Relaxed structures: Pm-3m BaMoO3(111) on R-3 MgPdF6(0001)

3 cells of BaMoO3(111) on 4 of MgPdF6(0001), with [11-2] along [1-210]; the film is strained by −1.6% and −1.6% in the plane and +1.4% along its normal. The learned potential PET-MAD placed the film on the substrate, for up to three pairs of terminations. DFT then relaxed up to 6 Å on each side of the interface, with the rest of the substrate held and the rest of the film rigid, and the same atoms of each slab alone.

The interface (15 Ba, 96 F, 16 Mg, 15 Mo, 45 O and 16 Pd atoms), relaxed in r2SCAN+rVV10:
203
Lattice="-9.718 0 0 4.859 -8.416 0 0 0 43.2" pbc="T T F"
F -4.111 -6.977 7.648
F 0.881 -6.87 7.64
F -1.444 -5.635 7.614
F -4.259 -4.332 7.585
F -6.54 -2.769 7.648
F -1.549 -2.662 7.64
F -3.874 -1.427 7.614
F -6.688 -0.124 7.585
F 3.22 -5.705 7.659
F 0.851 -4.22 7.696
F 0.79 -1.497 7.659
F -1.579 -0.012 7.696
Mg -2.387 -6.982 8.572
Mg -4.817 -2.774 8.572
Pd -4.995 -5.688 8.716
Pd 0.128 -5.561 8.719
Pd -7.424 -1.48 8.716
Pd -2.302 -1.353 8.719
F -3.264 -8.402 9.793
F -0.806 -7.052 9.778
F -3.267 -5.647 9.786
F -5.694 -4.194 9.793
F -3.236 -2.844 9.778
F -5.697 -1.438 9.786
F -5.659 -7.003 9.934
F 1.633 -5.569 9.908
F -0.815 -4.3 9.903
F -8.089 -2.795 9.934
F -0.796 -1.361 9.908
F -3.245 -0.092 9.903
Mg 0.036 -8.408 11.04
Mg -2.394 -4.2 11.04
Mg 2.404 -4.216 11.079
Mg -0.026 -0.008 11.079
F -1.609 -8.336 12.177
F 3.25 -8.336 12.177
F -3.986 -7.062 12.177
F 0.873 -7.062 12.177
F -1.694 -5.641 12.177
F 3.165 -5.641 12.177
F -4.039 -4.128 12.177
F 0.82 -4.128 12.177
F -6.415 -2.854 12.177
F -1.556 -2.854 12.177
F -4.123 -1.433 12.177
F 0.736 -1.433 12.177
Pd -2.429 -7.013 13.292
Pd 2.429 -7.013 13.292
Pd -4.859 -2.805 13.292
Pd 0 -2.805 13.292
F -3.165 -8.385 14.408
F 1.694 -8.385 14.408
F -0.874 -6.965 14.408
F 3.986 -6.965 14.408
F -3.25 -5.69 14.408
F 1.609 -5.69 14.408
F -5.595 -4.177 14.408
F -0.736 -4.177 14.408
F -3.303 -2.756 14.408
F 1.556 -2.756 14.408
F -5.679 -1.482 14.408
F -0.82 -1.482 14.408
Mg -4.859 -5.611 15.546
Mg 0 -5.611 15.546
Mg -7.288 -1.403 15.546
Mg -2.429 -1.403 15.546
F -4.123 -7.044 16.684
F 0.736 -7.044 16.684
F -6.468 -5.531 16.684
F -1.609 -5.531 16.684
F -3.986 -4.257 16.684
F 0.874 -4.257 16.684
F -6.553 -2.836 16.684
F -1.694 -2.836 16.684
F -8.898 -1.323 16.684
F -4.039 -1.323 16.684
F -6.415 -0.049 16.684
F -1.556 -0.049 16.684
Pd -2.429 -4.208 17.799
Pd 2.429 -4.208 17.799
Pd -4.859 0 17.799
Pd 0 0 17.799
F -0.845 -7.121 18.95
F 4.036 -7.06 18.873
F -3.127 -5.583 18.936
F 1.607 -5.569 18.913
F -0.858 -4.162 18.92
F -3.246 -2.877 18.917
F 1.625 -2.861 18.922
F -0.832 -1.349 18.889
F -3.282 -0.006 18.909
F -5.759 -4.178 18.959
F -5.57 -1.358 18.961
F -8.184 -0.002 18.962
Mg 2.434 -7.018 19.918
Mg -0.003 -2.735 19.981
Mg -2.479 -7.063 20.143
Mg -4.867 -2.826 20.136
F -4.214 -6.855 21.058
F 0.617 -7.414 21.195
F -3.965 -4.107 21.232
F 2.716 -5.481 21.254
F -1.611 -3.232 21.324
F 0.047 -1.213 21.311
F -1.451 -5.759 21.358
Pd 0.634 -5.489 21.411
F -6.339 -2.732 21.435
F -3.936 -1.504 21.393
F -6.641 -0.061 21.447
F 3.009 -7.813 21.547
F 0.82 -3.595 21.478
Pd -1.9 -1.305 21.48
Pd -5.246 -5.775 22.358
Mg -2.547 -4.512 22.432
Pd -7.533 -1.549 22.496
Mg -4.793 -0.239 22.598
F -3.571 -5.87 23.41
F -8.04 -2.844 23.819
F -0.984 -7.393 23.88
F -1.123 -4.694 23.91
F -5.942 -4.557 23.892
F -3.442 -3.316 23.921
F -5.541 -1.754 23.946
F -8.44 -0.251 23.87
F -3.472 -0.243 23.899
F 3.803 -7.517 24.041
F 1.27 -5.891 23.961
F -0.955 -1.792 24.011
Mo -0.24 -6.029 25.162
Mo -5.05 -3.247 25.152
Mo -0.252 -0.426 25.167
Ba 2.959 -6.046 25.902
Ba -6.717 -0.454 25.885
Ba -1.837 -3.208 25.957
O -4.297 -7.468 26.226
O 0.55 -7.406 26.244
O -1.842 -6.056 26.208
O -4.303 -4.648 26.205
O 0.542 -4.636 26.231
O -6.664 -3.23 26.218
O 0.592 -1.79 26.239
O -4.269 -1.881 26.262
O -1.815 -0.434 26.271
Mo -3.473 -6.046 27.297
Mo 1.406 -3.234 27.291
Mo -3.486 -0.426 27.3
O -2.663 -7.452 28.511
O 2.187 -7.441 28.519
O -5.101 -6.044 28.518
Ba -0.24 -6.037 28.536
O 2.201 -4.651 28.512
O -2.657 -4.63 28.509
Ba -5.092 -3.245 28.533
O -0.231 -3.232 28.513
O -7.512 -1.836 28.513
O -2.666 -1.831 28.527
O -5.107 -0.43 28.513
Ba -0.233 -0.431 28.54
Mo 3 -6.048 29.681
Mo -1.855 -3.235 29.682
Mo -6.715 -0.435 29.681
O -1.051 -7.449 30.855
O 3.813 -7.449 30.855
O 1.382 -6.05 30.856
Ba -3.478 -6.048 30.855
O -5.91 -4.644 30.855
O -1.046 -4.644 30.855
O -3.477 -3.245 30.856
Ba 1.381 -3.242 30.855
O -5.905 -1.838 30.855
O -1.051 -1.839 30.855
O -8.336 -0.44 30.856
Ba -3.478 -0.437 30.855
Mo -0.239 -6.047 32.003
Mo -5.098 -3.242 32.003
Mo -0.239 -0.436 32.003
O -4.294 -7.46 33.176
O 0.565 -7.44 33.175
O -1.848 -6.047 33.176
O 0.565 -4.654 33.176
O -4.294 -4.634 33.175
O -6.707 -3.241 33.176
O -4.294 -1.849 33.176
O 0.565 -1.829 33.175
O -1.848 -0.436 33.176
Ba 2.998 -6.047 33.265
Ba -1.861 -3.241 33.265
Ba -6.72 -0.436 33.265
Mo -3.481 -6.045 34.519
Mo 1.378 -3.239 34.519
Mo -3.481 -0.434 34.519
O 2.159 -7.495 35.408
O -2.698 -7.4 35.407
O -5.047 -6.047 35.404
O -2.7 -4.69 35.408
O 2.161 -4.594 35.407
O -0.188 -3.242 35.404
O -7.559 -1.884 35.408
O -2.698 -1.789 35.407
O -5.047 -0.436 35.404
Ba -0.244 -6.045 35.602
Ba -5.103 -3.24 35.602
Ba -0.244 -0.435 35.602

The strained slab of Pm-3m BaMoO3(111) alone (15 Ba, 15 Mo and 45 O atoms), relaxed in r2SCAN+rVV10:
75
Lattice="-9.718 0 0 4.859 -8.416 0 0 0 24" pbc="T T F"
Mo -0.239 -6.046 6.867
Mo -5.098 -3.224 6.865
Mo -0.224 -0.426 6.865
O 0.614 -7.526 7.517
O -4.244 -7.346 7.489
O -1.941 -6.046 7.532
O 0.612 -4.568 7.512
O -6.804 -3.257 7.525
O 0.6 -1.924 7.515
O -4.222 -1.749 7.487
O -4.261 -4.697 7.552
O -1.913 -0.438 7.563
Ba 2.999 -6.044 7.81
Ba -1.859 -3.239 7.808
Ba -6.72 -0.434 7.824
Mo -3.481 -6.036 8.815
Mo 1.377 -3.243 8.812
Mo -3.473 -0.432 8.812
O -2.663 -7.462 10.009
O 2.2 -7.42 10.02
O -5.122 -6.042 10.014
O 2.199 -4.654 10.019
O -2.655 -4.615 10.023
O -0.262 -3.233 10.013
O -2.663 -1.852 10.017
O -7.518 -1.811 10.009
O -5.123 -0.43 10.004
Ba -0.239 -6.037 10.136
Ba -5.1 -3.234 10.137
Ba -0.244 -0.429 10.139
Mo -6.718 -0.424 11.249
Mo 3.001 -6.035 11.251
Mo -1.858 -3.229 11.251
O -1.05 -7.434 12.409
O 3.814 -7.434 12.409
Ba -3.476 -6.033 12.409
O 1.384 -6.036 12.41
O -5.909 -4.629 12.409
O -1.045 -4.629 12.409
O -3.475 -3.23 12.41
Ba 1.383 -3.227 12.409
O -5.904 -1.824 12.409
O -1.05 -1.824 12.409
O -8.334 -0.425 12.41
Ba -3.476 -0.422 12.409
Mo -0.237 -6.032 13.557
Mo -5.096 -3.227 13.557
Mo -0.237 -0.422 13.557
O -4.293 -7.445 14.731
O 0.566 -7.425 14.73
O -1.846 -6.032 14.731
O -4.293 -4.62 14.73
O 0.566 -4.639 14.731
O -6.705 -3.227 14.731
O -4.293 -1.834 14.731
O 0.566 -1.814 14.73
O -1.846 -0.421 14.731
Ba 2.999 -6.032 14.819
Ba -1.86 -3.226 14.819
Ba -6.719 -0.421 14.819
Mo -3.479 -6.03 16.073
Mo 1.379 -3.225 16.073
Mo -3.479 -0.419 16.073
O 2.16 -7.48 16.962
O -2.696 -7.385 16.961
O -5.045 -6.032 16.959
O -2.699 -4.675 16.962
O 2.163 -4.58 16.961
O -0.186 -3.227 16.959
O -7.558 -1.87 16.962
O -2.696 -1.774 16.961
O -5.045 -0.421 16.959
Ba -0.242 -6.031 17.156
Ba -5.101 -3.225 17.156
Ba -0.242 -0.42 17.156
